Relaxed structures: amorphous SiO2/HfO2 with an oxide layer of 75% Yb and 25% La

Each slab has the added oxide between SiO2 below and HfO2 above. Learned potentials melted, quenched and relaxed it. DFT then relaxed only its middle, for up to 12 steps.

A slab (Hf24La2O108Si24Yb6), relaxed in r2SCAN:
164
Lattice="10.5 0 0 0 10.5 0 0 0 29" pbc="T T F"
O 6.974 1.133 5.091
O 1.548 0.157 5.316
O 4.211 0.313 5.272
O 9.504 0.503 5.281
O 8.792 3.213 5.281
Si 8.408 1.641 5.68
O 10.424 8.464 5.809
Si 5.689 0.572 5.942
O 9.564 5.928 5.929
Si 2.854 0.858 5.988
Si 0.152 10.073 5.975
O 3.076 2.492 6.063
Si 8.686 4.574 6.226
O 7.142 5.053 6.208
O 6.045 9.573 6.436
Si 9.586 7.378 6.706
O 4.683 4.481 6.825
O 8.088 7.968 6.806
O 5.433 1.809 6.979
Si 4.251 2.934 7.124
O 8.391 1.663 7.315
Si 5.97 5.375 7.272
Si 6.633 8.383 7.349
O 5.741 6.997 7.351
O 2.651 0.529 7.598
O 0.215 10.229 7.61
O 0.504 2.255 7.653
O 9.149 4.119 7.72
Si 9.465 2.589 8.117
Si 1.196 0.878 8.232
O 10.138 7.206 8.24
O 3.826 2.789 8.664
O 6.43 4.784 8.708
O 6.766 9.087 8.791
O 2.303 7.32 9.079
Si 0.674 7.378 9.48
O 9.276 2.211 9.697
O 1.403 1.05 9.755
O 4.868 6.711 9.969
O 2.156 4.106 10.13
Si 5.72 5.29 10.09
Si 3.459 3.151 10.172
Si 3.38 7.377 10.305
O 0.427 6.029 10.414
O 0.448 8.682 10.38
Si 7.103 9.236 10.376
O 8.306 10.317 10.527
O 4.713 4.157 10.718
Si 9.063 1.237 10.98
O 6.956 5.357 11.104
O 7.659 7.861 11.129
O 3.287 8.773 11.136
Si 1.59 5.204 11.173
O 3.402 2.09 11.376
O 2.831 6.294 11.438
O 5.928 9.7 11.404
Yb 2.111 0.308 11.458
O 10.318 0.691 11.847
O 7.958 2.037 11.918
Si 7.533 6.477 12.108
La 9.755 8.788 12.335
O 1.363 4.564 12.627
O 9.013 6.31 12.673
Si 5.899 9.878 13.038
O 0.841 7.499 13.214
Yb 2.867 7.948 13.238
O 5.857 1.016 13.28
Si 7.203 1.994 13.345
La 4.195 4.03 13.27
O 6.538 6.5 13.352
O 2.511 0.052 13.555
O 7.37 9.513 13.721
O 4.897 8.852 13.766
O 6.704 3.421 13.938
Yb 0.067 5.656 13.935
O 3.777 6.14 13.98
O 8.243 1.387 14.441
O 9.619 9.563 14.734
O 3.187 2.322 14.935
Si 8.223 10.322 14.906
Si 2.69 0.73 15.023
Yb 5.407 6.992 14.966
O 2.374 8.389 15.3
O 4.939 4.446 15.657
O 9.066 4.647 15.687
O 0.21 6.758 15.742
Hf 7.093 4.214 15.876
O 3.875 10.429 15.931
O 1.372 0.562 15.965
O 1.455 4.488 15.989
Yb 0.392 8.806 16.187
Hf 3.169 3.74 16.445
Si 3.332 8.98 16.435
O 7.625 10.343 16.399
O 6.754 6.119 16.625
O 4.394 7.796 16.812
Hf 10.441 5.357 17.048
O 7.026 2.976 17.382
O 2.298 9.145 17.704
O 9.953 10.018 17.796
O 2.709 2.465 17.907
O 9.634 7.393 17.919
Hf 8.242 0.844 18.031
Yb 1.119 0.936 18.097
O 9.817 2.155 18.089
O 3.607 4.902 18.177
Hf 4.868 6.491 18.387
O 8.916 4.866 18.487
Hf 7.861 6.587 18.47
O 6.327 8.025 18.612
O 6.348 0.994 18.841
O 0.949 4.62 18.834
O 6.259 5.201 19.106
Hf 6.303 3.107 19.347
Hf 9.89 3.479 19.596
Hf 2.674 3.623 19.56
Hf 9.915 8.8 19.558
O 8.236 10.083 19.634
Hf 2.625 8.907 19.726
Hf 6.172 9.677 19.758
O 4.265 10.021 19.783
O 1.05 10.129 19.821
O 4.084 7.281 19.958
O 1.099 2.392 20.094
O 8.077 2.534 20.08
O 4.48 2.734 20.056
O 1.031 7.586 20.112
O 8.315 7.44 20.172
O 2.769 3.544 21.732
O 6.281 3.542 21.735
O 9.777 3.544 21.735
O 2.773 8.792 21.727
O 6.281 8.792 21.729
O 9.776 8.793 21.728
O 2.772 1.015 21.927
O 6.277 1.014 21.924
O 9.774 1.016 21.929
O 2.775 6.264 21.927
O 6.274 6.263 21.923
O 9.773 6.263 21.927
Hf 1.023 2.131 22.218
Hf 4.524 2.129 22.211
Hf 8.026 2.133 22.216
Hf 1.023 7.378 22.209
Hf 4.525 7.379 22.212
Hf 8.024 7.38 22.21
Hf 2.773 4.793 23.319
Hf 6.274 4.795 23.318
Hf 9.773 4.793 23.32
Hf 2.773 10.04 23.314
Hf 6.276 10.044 23.314
Hf 9.774 10.04 23.315
O 1.023 0.686 23.744
O 4.525 0.688 23.736
O 8.024 0.69 23.743
O 1.026 3.497 23.694
O 4.521 3.498 23.682
O 8.029 3.498 23.693
O 1.022 5.94 23.741
O 4.525 5.94 23.744
O 8.02 5.941 23.741
O 1.026 8.743 23.684
O 4.525 8.747 23.682
O 8.027 8.747 23.685

A slab (Hf24La2O108Si24Yb6), relaxed in r2SCAN:
164
Lattice="10.5 0 0 0 10.5 0 0 0 29" pbc="T T F"
O 3.003 5.303 5.058
O 2.218 7.992 5.092
O 0.328 6.162 5.291
O 0.389 10.054 5.329
O 3.007 0.001 5.621
O 3.948 2.685 5.612
Si 1.937 6.441 5.596
O 8.006 0.011 5.75
O 5.602 4.932 5.838
O 9.13 8.247 5.817
Si 4.059 4.326 5.904
Si 1.809 9.397 5.854
O 8.254 5.712 6.056
Si 9.46 9.825 6.112
Si 9.542 6.713 6.169
Si 3.913 1.186 6.331
O 5.473 0.71 6.487
Si 6.841 5.403 6.836
Si 6.946 0.243 6.993
O 2.064 6.485 7.222
O 3.537 4.511 7.385
O 1.465 8.93 7.417
O 9.767 10.467 7.602
O 6.519 6.773 7.659
O 10.076 6.903 7.696
O 3.166 1.264 7.776
O 7.665 1.368 7.944
O 7.048 4.171 7.891
O 6.835 9.361 7.863
Si 1.074 7.456 8.057
Si 9.141 1.09 8.618
Si 6.793 7.977 8.718
O 10.055 2.446 8.854
Si 3.83 4.339 8.99
Si 3.27 1.554 9.36
O 5.263 3.835 9.541
Si 6.831 4.225 9.493
O 2.884 3.15 9.568
O 1.007 7.683 9.637
O 3.593 5.784 9.717
O 5.516 7.802 9.676
O 4.751 1.066 9.839
O 8.018 8.251 9.787
O 10.134 4.809 10.029
O 8.928 0.336 10.065
O 7.876 3.191 10.213
Si 9.533 3.338 10.171
O 7.086 5.63 10.194
O 2.193 0.773 10.281
Si 4.387 7 10.463
O 3.328 8.19 10.623
Si 8.135 9.622 10.765
Si 1.795 8.051 10.979
O 6.565 9.961 11.103
Si 5.344 0.584 11.3
O 9.919 2.938 11.727
Si 2.384 0.288 11.836
Yb 0.539 5.016 11.878
O 4.929 6.583 11.921
O 1.434 9.39 11.854
O 1.394 6.935 12.049
La 7.502 6.869 11.973
O 8.907 8.947 12.028
O 3.985 0.004 12.051
O 6.008 1.775 12.084
O 1.696 1.18 12.934
O 9.539 6.111 12.93
Yb 7.264 2.962 13.14
O 6.144 4.717 13.156
Yb 10.497 8.126 13.352
Si 5.149 5.957 13.467
Yb 0.054 2.194 13.712
O 1.181 4.115 13.706
O 8.472 1.203 14.098
O 3.729 5.771 14.143
O 6.146 7.052 14.132
O 8.988 3.775 14.476
O 1.028 6.79 14.845
O 6.26 2.073 14.944
O 6.713 9.691 14.92
Hf 9.622 5.636 14.991
O 9.14 7.725 14.973
Si 7.224 0.678 15.055
Hf 2.225 4.938 15.135
O 0.434 2.231 15.849
Yb 7.174 7.828 15.811
O 3.422 3.629 15.918
O 0.704 10.192 15.856
O 7.987 5.614 16.141
O 0.474 4.855 16.385
Yb 8.805 2.761 16.461
O 7.77 0.83 16.597
Hf 5.163 2.88 16.551
Si 0.753 0.983 16.828
La 0.639 8.214 16.811
O 4.728 1.176 17.233
O 6.965 3.348 17.343
O 5.168 4.899 17.66
O 2.07 1.013 17.799
O 6.509 7.077 17.79
O 2.831 8.614 17.756
O 9.034 8.861 17.767
O 9.916 1.173 17.858
Hf 7.379 5.256 18.006
O 2.501 5.801 18.091
O 9.535 6.36 18.109
O 6.016 9.529 18.234
Hf 4.087 10.121 18.302
O 9.158 3.817 18.437
Hf 0.445 4.964 18.431
Hf 7.84 10.291 18.37
Si 3.898 5.018 18.644
O 3.556 3.504 19.022
O 0.744 8.481 19.321
O 0.893 3.365 19.506
Hf 2.522 7.533 19.541
Hf 2.422 1.989 19.616
Hf 9.431 7.669 19.618
Hf 6.1 7.814 19.627
Hf 9.702 2.16 19.665
O 4.223 8.598 19.845
O 8.023 1.05 19.89
O 4.23 6.027 19.912
O 3.925 0.711 19.958
O 7.613 6.131 19.957
O 7.787 8.835 19.979
O 0.752 6.108 20.075
O 0.712 0.918 20.152
O 2.483 2.056 21.704
O 5.98 2.057 21.701
O 9.481 2.058 21.701
O 2.483 7.304 21.688
O 5.987 7.307 21.687
O 9.49 7.304 21.685
O 2.486 4.774 21.887
O 5.985 4.777 21.88
O 9.485 4.776 21.885
O 2.485 10.029 21.892
O 5.983 10.03 21.896
O 9.486 10.03 21.889
Hf 0.735 0.645 22.183
Hf 4.234 0.646 22.188
Hf 7.735 0.646 22.185
Hf 0.736 5.891 22.168
Hf 4.235 5.893 22.166
Hf 7.735 5.895 22.166
Hf 2.485 3.309 23.286
Hf 5.984 3.312 23.281
Hf 9.483 3.31 23.284
Hf 2.484 8.553 23.276
Hf 5.985 8.555 23.277
Hf 9.487 8.553 23.273
O 0.734 7.255 23.644
O 4.238 7.261 23.639
O 7.737 7.262 23.639
O 0.73 2.011 23.658
O 4.236 2.014 23.661
O 7.732 2.016 23.657
O 0.735 4.454 23.701
O 4.236 4.458 23.702
O 7.732 4.46 23.7
O 0.735 9.698 23.705
O 4.231 9.701 23.711
O 7.738 9.702 23.706

A slab (Hf24La2O108Si24Yb6), relaxed in r2SCAN:
164
Lattice="10.5 0 0 0 10.5 0 0 0 29" pbc="T T F"
O 7.656 1.917 5.439
O 2.867 2.865 5.404
O 5.545 3.432 5.371
O 0.218 3.483 5.366
O 0.972 0.906 5.502
O 0.403 8.743 5.559
O 8.999 10.304 5.559
O 10.279 6.094 5.676
O 8.203 4.44 5.775
Si 1.363 2.436 5.893
Si 7.058 3.302 5.987
Si 9.795 4.607 6.126
O 2.228 7.192 6.089
Si 0.024 10.211 6.081
Si 7.805 0.562 6.304
Si 4.264 2.882 6.25
Si 0.621 7.326 6.3
O 6.435 10.212 6.3
O 4.045 9.175 6.549
O 4.459 1.349 6.779
Si 3.308 7.849 7.098
Si 5.028 10.358 7.082
O 4.31 6.599 7.388
O 1.403 2.57 7.514
O 4.238 3.925 7.508
O 6.815 3.069 7.558
O 10.083 4.404 7.738
O 0.079 10.281 7.718
O 8.265 0.832 7.849
O 2.075 5.135 7.919
O 0.199 7.421 7.884
Si 3.682 5.298 8.141
Si 1.043 3.939 8.314
O 2.537 8.238 8.486
O 5.268 10.115 8.662
Si 9.358 0.05 8.77
O 8.897 8.973 9.02
Si 7.178 3.189 9.163
Si 9.945 7.759 9.291
O 5.871 2.231 9.708
O 8.535 2.597 9.836
O 7.172 4.699 9.772
O 3.723 5.25 9.778
O 1.257 3.99 9.898
Si 2.163 8.876 9.933
O 1.91 0.018 10.033
Si 5.873 0.3 9.99
O 9.086 6.572 10.036
O 9.859 0.5 10.175
O 0.705 8.173 10.265
Si 2.665 4.33 10.642
O 7.219 0.081 10.708
O 3.407 2.909 10.795
O 3.426 8.493 10.835
Si 8.184 5.478 10.859
Si 0.736 0.639 10.998
O 4.709 0.667 11.094
Si 4.827 2.297 11.095
Si 9.322 2.702 11.319
O 0.414 2.208 11.397
O 9.343 4.385 11.456
O 2.297 4.937 12.082
O 7.363 5.932 12.166
O 5.691 2.809 12.299
Si 4.177 8.405 12.293
O 5.74 8.839 12.296
O 0.741 10.217 12.3
O 8.535 2.051 12.556
O 4.128 6.781 12.623
Yb 6.676 0.643 12.963
Si 3.125 5.715 13.301
O 3.274 9.194 13.326
Yb 10.424 5.269 13.523
Yb 6.543 4.255 13.7
Si 1.273 0.125 13.768
O 2.509 1.144 13.825
Yb 6.866 7.856 13.869
O 8.56 4.349 14.222
O 4.128 4.754 14.176
O 1.882 6.278 14.159
O 7.466 9.809 14.44
O 10.484 0.909 14.491
O 5.121 0.597 14.63
O 0.443 3.562 14.559
O 7.07 2.164 14.701
O 9.532 6.725 14.768
Hf 9.146 2.48 14.894
O 5.141 8.213 14.947
O 1.334 9.411 14.883
O 6.634 5.934 15.105
Hf 3.667 9.805 15.234
La 2.62 2.857 15.505
Yb 4.588 6.41 15.857
Hf 6.638 0.429 15.996
Hf 8.525 5.508 16.112
Yb 1.152 7.206 16.164
Hf 0.328 0.168 16.385
O 2.354 0.654 16.428
O 8.775 0.893 16.374
O 8.619 3.505 16.619
O 2.739 5.572 16.656
O 3.136 8.274 16.674
O 10.36 5.652 16.952
O 5.079 9.968 17.01
O 10.364 8.854 17.061
O 0.268 2.011 17.355
O 3.965 2.6 17.434
O 5.106 5.794 17.773
O 6.822 1.325 17.852
O 7.833 5.966 17.939
Hf 8.711 2.219 18.194
Hf 3.714 9.253 18.421
Hf 3.116 5.704 18.604
O 1.453 7.03 18.597
O 1.845 9.918 18.749
Hf 5.279 2.22 18.825
Hf 10.468 5.54 18.925
La 1.826 1.969 19.019
O 6.964 3.471 18.951
O 1.673 4.37 18.986
Hf 0.104 8.978 19.042
Hf 6.419 5.311 19.122
O 9.624 0.334 19.287
O 4.178 0.558 19.441
O 9.533 3.761 19.412
O 4.033 7.51 19.415
O 4.412 4.059 19.539
O 9.553 7.33 19.541
O 0.344 2.14 21.103
O 5.593 2.139 21.101
O 0.346 5.641 21.104
O 5.596 5.641 21.104
O 0.345 9.14 21.103
O 5.595 9.14 21.104
O 3.066 2.138 21.298
O 8.317 2.138 21.297
O 3.066 5.636 21.299
O 8.317 5.637 21.299
O 3.067 9.136 21.299
O 8.316 9.137 21.299
Hf 4.18 0.387 21.586
Hf 9.43 0.387 21.586
Hf 4.18 3.887 21.587
Hf 9.432 3.886 21.587
Hf 4.181 7.387 21.588
Hf 9.431 7.388 21.587
Hf 1.595 2.136 22.687
Hf 6.844 2.136 22.687
Hf 1.595 5.635 22.689
Hf 6.845 5.635 22.688
Hf 1.595 9.134 22.688
Hf 6.845 9.135 22.687
O 0.299 0.389 23.06
O 2.74 0.385 23.109
O 5.548 0.391 23.06
O 7.99 0.385 23.11
O 0.298 3.889 23.061
O 2.741 3.886 23.112
O 5.549 3.889 23.059
O 7.991 3.885 23.111
O 0.298 7.391 23.063
O 2.74 7.383 23.111
O 5.548 7.39 23.062
O 7.989 7.385 23.111

A slab (Hf24La2O108Si24Yb6), relaxed in r2SCAN:
164
Lattice="10.5 0 0 0 10.5 0 0 0 29" pbc="T T F"
O 1.528 5.65 5.182
O 10.086 7.745 5.281
O 4.692 8.739 5.323
O 2.846 0.21 5.431
O 2.357 2.89 5.383
O 7.409 8.107 5.37
O 0.362 1.265 5.457
O 3.949 4.829 5.807
O 2.122 8.178 5.801
Si 1.901 1.433 5.945
Si 2.369 4.428 5.937
Si 0.961 7.053 5.863
O 8.904 10.155 5.851
Si 8.849 8.543 6.002
Si 3.306 9.261 6.029
O 8.444 2.309 6.082
O 6.804 4.389 6.095
Si 5.981 8.136 6.133
Si 9.491 1.085 6.302
Si 5.364 5.053 6.576
O 5.612 6.641 6.616
Si 8.04 3.655 6.906
O 9.398 4.539 7.158
O 1.598 4.3 7.392
O 0.579 6.617 7.38
O 6.166 9.104 7.441
O 1.927 1.31 7.578
O 8.875 8.168 7.576
O 3.611 9.394 7.628
O 9.86 1.13 7.89
Si 0.256 5.11 7.896
O 5.057 4.369 8.007
O 7.438 3.297 8.383
Si 4.966 9.235 8.52
Si 0.757 1.27 8.694
Si 6.117 3.877 9.15
Si 8.952 8.178 9.203
O 4.969 0.131 9.314
O 1.239 10.438 9.444
O 0.35 4.939 9.521
O 8.546 6.635 9.508
O 4.729 8.022 9.581
O 0.633 2.392 9.808
O 10.432 8.284 9.878
O 8.125 9.431 9.882
O 5.13 2.943 10.036
O 6.771 4.792 10.311
Si 0.932 3.798 10.545
Si 1.08 9.236 10.456
O 2.587 3.796 10.655
O 2.421 8.379 10.689
Si 7.734 6.05 10.801
Si 5.048 0.415 10.882
Si 3.973 8.123 11.034
O 6.582 0.866 11.082
Si 3.938 3.068 11.15
O 6.775 7.25 11.158
Si 7.961 10.421 11.198
O 9.07 1.049 11.388
O 3.879 1.421 11.468
O 4.677 9.518 11.708
O 0.771 9.996 11.883
O 0.296 3.744 12.024
O 8.603 5.461 12.027
O 4.181 7.058 12.213
O 4.494 3.774 12.466
O 7.686 9.544 12.544
La 6.907 3.173 12.795
Yb 10.46 1.631 12.867
Yb 6.316 7.893 12.986
O 0.248 7.663 13.092
Si 0.52 9.221 13.326
Yb 10.186 5.744 13.538
O 6.026 1.259 13.69
O 6.152 5.647 13.715
Yb 3.849 5.457 13.773
O 8.716 2.219 13.937
O 2.029 9.251 14.038
O 9.955 10.221 14.046
La 3.956 0.481 14.12
O 1.967 1.842 14.184
O 1.679 4.879 14.269
O 8.09 7.284 14.449
Yb 7.6 10.482 14.537
O 5.633 9.227 14.566
O 8.558 4.785 14.804
Si 7.346 5.889 14.804
O 3.992 3.797 15.342
O 3.667 6.973 15.289
O 6.556 3.13 15.518
Hf 1.913 3.361 15.494
Hf 1.958 8.019 15.613
O 0.278 6.887 15.761
Hf 8.603 2.954 15.866
O 0.078 2.447 16.081
O 6.527 6.047 16.191
Si 5.124 3.064 16.287
Yb 5.324 8.112 16.333
O 8.308 1.016 16.389
O 7.551 9.078 16.411
O 0.559 9.322 16.399
O 4.474 1.54 16.503
Hf 9.308 8.037 16.67
O 3.29 9.202 16.667
Hf 0.015 0.602 17.161
O 2.133 3.715 17.466
O 5.429 3.817 17.728
O 8.425 3.917 17.682
O 8.589 6.725 17.928
O 5.556 9.779 17.917
Hf 3.628 0.219 18.015
Hf 7.642 0.008 18.139
O 1.722 1.002 18.073
Hf 7.078 5.543 18.08
O 9.382 9.514 18.115
O 5.673 7.012 18.433
O 9.443 1.366 18.683
O 6.938 1.795 19.103
O 3.835 1.808 19.237
Hf 2.087 3.065 19.245
Hf 8.797 3.013 19.468
Hf 5.36 2.993 19.597
Hf 5.435 8.568 19.587
O 3.718 9.576 19.736
O 0.169 3.724 19.777
O 7.071 4.403 19.843
O 3.638 4.221 19.89
O 7.114 9.536 19.884
O 1.872 0.911 21.465
O 5.373 0.91 21.467
O 8.876 0.912 21.466
O 1.875 6.159 21.464
O 5.374 6.16 21.462
O 8.874 6.162 21.464
O 1.878 3.634 21.66
O 5.376 3.633 21.661
O 8.876 3.635 21.66
O 1.88 8.885 21.662
O 5.376 8.883 21.662
O 8.876 8.885 21.661
Hf 0.127 4.748 21.947
Hf 3.627 4.748 21.948
Hf 7.126 4.749 21.948
Hf 0.128 9.998 21.949
Hf 3.629 9.998 21.952
Hf 7.127 9.999 21.951
Hf 1.877 2.162 23.049
Hf 8.877 2.163 23.049
Hf 1.878 7.412 23.049
Hf 5.376 7.411 23.049
Hf 8.875 7.412 23.048
Hf 5.377 2.163 23.051
O 0.127 0.866 23.421
O 3.624 0.87 23.421
O 7.126 0.87 23.421
O 0.125 6.117 23.419
O 3.628 6.119 23.418
O 7.125 6.119 23.419
O 0.127 3.308 23.472
O 3.627 3.311 23.478
O 7.127 3.31 23.475
O 0.127 8.556 23.472
O 3.627 8.56 23.48
O 7.126 8.56 23.477

A slab (Hf24La2O108Si24Yb6), relaxed in r2SCAN:
164
Lattice="10.5 0 0 0 10.5 0 0 0 29" pbc="T T F"
O 2.196 9.582 5.217
O 3.457 1.497 5.357
O 4.907 9.695 5.376
O 2.229 6.995 5.502
O 3.56 4.339 5.6
O 10.252 8.343 5.733
Si 3.481 10.419 5.788
Si 1.383 8.343 5.936
O 7.583 8.795 5.987
Si 3.714 2.834 6.286
Si 2.72 5.62 6.266
O 10.402 2.577 6.497
Si 6.082 9.27 6.452
O 9.355 0.16 6.573
O 1.267 4.969 6.587
Si 9.071 9.065 6.644
O 5.261 2.635 6.807
O 6.335 0.138 7.268
Si 0.986 3.529 7.261
O 5.471 8.047 7.316
Si 9.438 1.567 7.353
O 2.467 2.821 7.383
O 3.37 10.364 7.428
O 7.912 2.169 7.506
O 3.667 6.087 7.513
O 1.453 8.596 7.542
Si 6.341 1.71 7.623
O 9.073 8.654 8.232
Si 4.519 7.212 8.325
Si 2.511 9.425 8.446
O 0.241 3.894 8.634
O 10.253 1.353 8.747
O 9.43 6.233 8.973
O 3.45 8.221 9.036
O 5.763 1.802 9.123
O 5.518 6.521 9.391
Si 9.205 7.717 9.505
O 1.747 10.296 9.547
Si 9.985 4.856 9.691
Si 0.578 0.869 10.058
O 7.773 7.818 10.248
O 8.674 4.182 10.376
O 10.408 8.062 10.52
Si 6.437 7.013 10.625
Si 6.036 1.758 10.705
O 1.263 2.008 10.923
O 0.5 5.138 10.903
O 10.062 0.034 11.101
O 7.144 0.679 11.096
O 6.353 3.296 11.129
O 2.759 6.553 11.135
O 4.634 1.403 11.538
Si 7.564 4.254 11.565
O 6.88 5.791 11.636
O 5.592 7.955 11.601
Si 0.161 9.122 11.739
Si 1.688 5.646 11.856
Yb 3.472 8.358 11.857
O 1.664 9.328 12.179
O 2.395 4.415 12.683
Yb 8.03 10.46 12.829
Yb 1.813 2.415 12.85
O 8.055 3.963 13.05
O 9.681 8.744 12.99
Si 4.885 0.932 13.091
O 1.042 6.42 13.168
O 4.484 9.885 13.259
O 6.325 1.383 13.627
Yb 6.003 7.196 13.602
O 3.864 7.382 13.769
O 0.116 1.812 13.921
O 3.644 1.672 13.97
O 7.131 8.939 14.021
Hf 0.009 7.428 14.501
Yb 2.947 5.559 14.632
O 5.477 5.383 14.794
O 8.48 0.512 14.903
La 7.072 3.479 15.016
O 1.18 9.238 15.032
Si 9.745 1.501 15.202
O 2.603 3.55 15.309
O 9.162 6.289 15.266
La 3.651 9.264 15.435
Si 3.541 2.289 15.559
O 1.613 6.778 15.801
O 5.792 7.719 15.793
O 5.072 2.569 16.034
Hf 7.273 9.431 15.966
O 9.106 2.708 16.073
O 9.387 8.747 16.061
Si 5.513 6.156 16.305
Si 0.269 9.571 16.303
O 5.71 0.037 16.418
O 0.036 0.693 16.445
O 2.814 1.104 16.44
O 3.957 5.96 16.779
O 6.813 5.533 17.05
Yb 8.771 6.645 17.348
O 0.906 8.892 17.624
O 7.415 8.313 17.708
O 3.552 8.461 17.667
O 7.203 2.952 17.843
Hf 2.184 6.9 17.759
Hf 5.678 1.605 17.863
O 0.418 3.194 17.964
O 7.8 0.437 18.116
Hf 9.126 2.01 18.113
O 0.295 6.262 18.133
O 3.834 2.567 18.236
Hf 1.921 1.754 18.327
O 0.024 0.786 18.97
O 5.407 0.079 19.144
O 2.357 5.334 19.073
O 8.813 5.328 19.138
O 2.412 0.131 19.347
Hf 7.114 4.307 19.416
Hf 0.308 4.606 19.35
O 5.444 5.326 19.403
Hf 3.925 9.246 19.443
Hf 7.228 9.357 19.359
Hf 3.914 4.121 19.525
Hf 0.518 9.47 19.524
O 9.153 8.612 19.823
O 5.674 2.811 19.946
O 9.023 2.928 19.885
O 2.095 8.088 19.878
O 2.032 2.963 19.978
O 5.632 8.205 19.958
O 0.354 9.386 21.547
O 3.851 9.385 21.547
O 7.353 9.386 21.549
O 0.354 4.138 21.565
O 3.853 4.137 21.567
O 7.356 4.138 21.566
O 0.354 6.86 21.748
O 7.355 6.859 21.749
O 0.356 1.615 21.756
O 3.858 1.612 21.756
O 7.357 1.614 21.757
O 3.856 6.86 21.75
Hf 2.105 7.977 22.032
Hf 5.606 7.977 22.032
Hf 9.106 7.976 22.032
Hf 2.107 2.729 22.052
Hf 5.606 2.729 22.052
Hf 9.106 2.73 22.052
Hf 0.356 0.14 23.135
Hf 3.856 0.138 23.135
Hf 7.357 0.14 23.136
Hf 0.355 5.396 23.145
Hf 3.855 5.397 23.146
Hf 7.355 5.396 23.146
O 2.103 4.104 23.52
O 5.605 4.105 23.52
O 9.104 4.104 23.521
O 9.108 9.349 23.5
O 2.107 9.351 23.5
O 5.604 9.351 23.499
O 2.107 1.29 23.571
O 5.608 1.289 23.574
O 9.106 1.289 23.574
O 2.104 6.546 23.565
O 5.605 6.547 23.567
O 9.105 6.546 23.567

A slab (Hf24La2O108Si24Yb6), relaxed in r2SCAN:
164
Lattice="10.5 0 0 0 10.5 0 0 0 29" pbc="T T F"
O 2.8 1.732 5.056
O 3.78 4.45 5.15
O 2.109 9.531 5.289
O 5.702 6.305 5.405
O 2.849 6.98 5.481
Si 3.501 2.99 5.839
Si 4.111 5.93 5.8
O 8.087 7.658 5.875
Si 2.239 0.499 5.987
Si 1.842 8.138 6.13
O 0.204 7.961 6.187
O 4.866 2.257 6.329
O 8.111 5.045 6.277
Si 7.133 6.383 6.277
O 0.777 1.049 6.414
O 9.102 10.183 6.392
Si 9.228 8.556 6.644
O 8.94 2.442 6.702
Si 9.775 1.052 7.001
O 2.535 3.349 7.103
O 3.264 0.193 7.268
Si 8.142 3.76 7.302
O 4.159 5.885 7.424
O 6.579 3.515 7.58
O 2.259 8.384 7.699
Si 5.511 2.351 7.803
O 6.653 6.576 7.819
O 4.837 8.443 7.833
O 8.918 8.432 8.235
Si 3.508 9.333 8.162
Si 5.133 6.892 8.268
O 6.283 1.079 8.449
O 9.939 0.973 8.621
Si 2.794 3.078 8.672
O 8.663 4.085 8.813
O 4.367 2.756 8.872
O 2.001 1.65 9.066
O 2.148 4.205 9.593
Si 0.58 1.211 9.713
Si 9.273 9.143 9.727
O 3.268 9.478 9.752
Si 6.946 0.861 9.938
O 4.918 6.586 9.857
O 8.005 10.13 10.005
Si 7.909 3.825 10.245
O 6.457 4.53 10.296
O 0.305 10.123 10.252
O 7.693 2.225 10.403
O 0.322 2.476 10.692
O 9.502 7.951 10.744
O 5.684 0.564 10.898
Si 1.523 3.618 10.996
Si 5.614 5.689 11.059
O 8.716 4.485 11.499
La 2.043 8.989 11.496
O 0.806 4.958 11.596
O 2.637 2.939 11.88
O 6.552 6.602 12.004
O 4.615 5.084 12.208
Si 5.202 0.162 12.377
Si 9.991 4.619 12.479
Yb 8.412 7.551 12.555
O 3.669 10.105 12.553
O 6.248 9.515 12.895
O 10.321 3.269 13.236
O 9.271 9.259 13.209
O 5.208 1.473 13.38
Yb 3.921 3.339 13.457
O 9.737 5.925 13.459
O 0.392 0.705 13.644
O 8.294 1.176 13.899
Yb 5.531 6.032 14.049
Si 9.416 0.036 14.13
Si 0.583 2.217 14.201
O 7.21 7.561 14.424
Si 6.199 8.819 14.421
O 4.739 8.079 14.541
O 2.146 2.564 14.577
O 0.952 7.681 14.605
O 6.305 3.809 14.66
Hf 6.765 1.886 14.916
Si 0.128 6.322 14.902
O 4.007 4.83 15.003
O 1.059 5.07 15.257
La 3.775 10.382 15.307
O 6.246 10.103 15.412
O 10.373 2.443 15.645
O 9.547 10.18 15.722
O 5.02 1.771 16.103
O 9.522 6.555 16.067
O 1.925 0.136 16.332
Yb 0.634 8.937 16.352
Hf 1.376 3.508 16.481
Yb 4.965 3.909 16.631
O 7.445 1.954 16.781
O 3.043 2.833 17.402
Yb 9.217 1.042 17.623
O 3.241 8.058 17.71
Hf 5.898 0.926 17.939
O 7.603 5.046 17.874
O 4.042 0.089 17.988
O 0.572 2.233 17.971
O 0.555 4.808 17.959
O 3.829 5.167 18.047
Hf 9.298 6.087 18.044
O 0.549 7.447 18.002
O 7.489 10.213 18.036
O 0.392 10.133 18.178
Hf 2.14 0.935 18.325
Hf 2.298 6.486 18.473
O 5.648 2.773 18.721
O 8.88 7.702 19.161
O 8.933 2.573 19.292
O 5.665 7.953 19.365
Hf 3.949 8.942 19.429
Hf 7.36 3.93 19.49
Hf 0.325 3.489 19.599
Hf 3.81 3.804 19.561
Hf 0.267 8.814 19.634
Hf 7.324 8.992 19.599
O 2.23 2.452 19.811
O 9.27 5.027 19.948
O 2.158 5.005 20.025
O 2.231 7.711 20.003
O 2.2 10.242 19.968
O 5.72 10.471 19.951
O 5.633 4.831 20.114
O 9.2 10.098 20.103
O 0.427 3.826 21.66
O 3.927 3.825 21.656
O 7.427 3.824 21.658
O 0.426 9.076 21.656
O 3.928 9.074 21.657
O 7.427 9.075 21.658
O 0.427 1.103 21.854
O 3.928 1.101 21.853
O 7.428 1.102 21.855
O 0.429 6.354 21.851
O 3.928 6.352 21.855
O 7.429 6.351 21.854
Hf 2.177 5.24 22.142
Hf 5.677 5.24 22.142
Hf 9.178 5.239 22.142
Hf 2.176 10.49 22.139
Hf 5.678 10.489 22.141
Hf 9.176 10.49 22.141
Hf 0.428 2.575 23.242
Hf 3.928 2.575 23.24
Hf 7.427 2.577 23.242
Hf 0.428 7.824 23.24
Hf 3.928 7.825 23.241
Hf 7.429 7.824 23.241
O 2.18 3.87 23.614
O 5.673 3.87 23.615
O 9.174 3.871 23.616
O 2.176 9.12 23.612
O 5.677 9.119 23.615
O 9.176 9.12 23.614
O 2.177 1.429 23.665
O 5.677 1.429 23.666
O 9.178 1.431 23.667
O 2.176 6.679 23.666
O 5.678 6.679 23.666
O 9.18 6.679 23.667
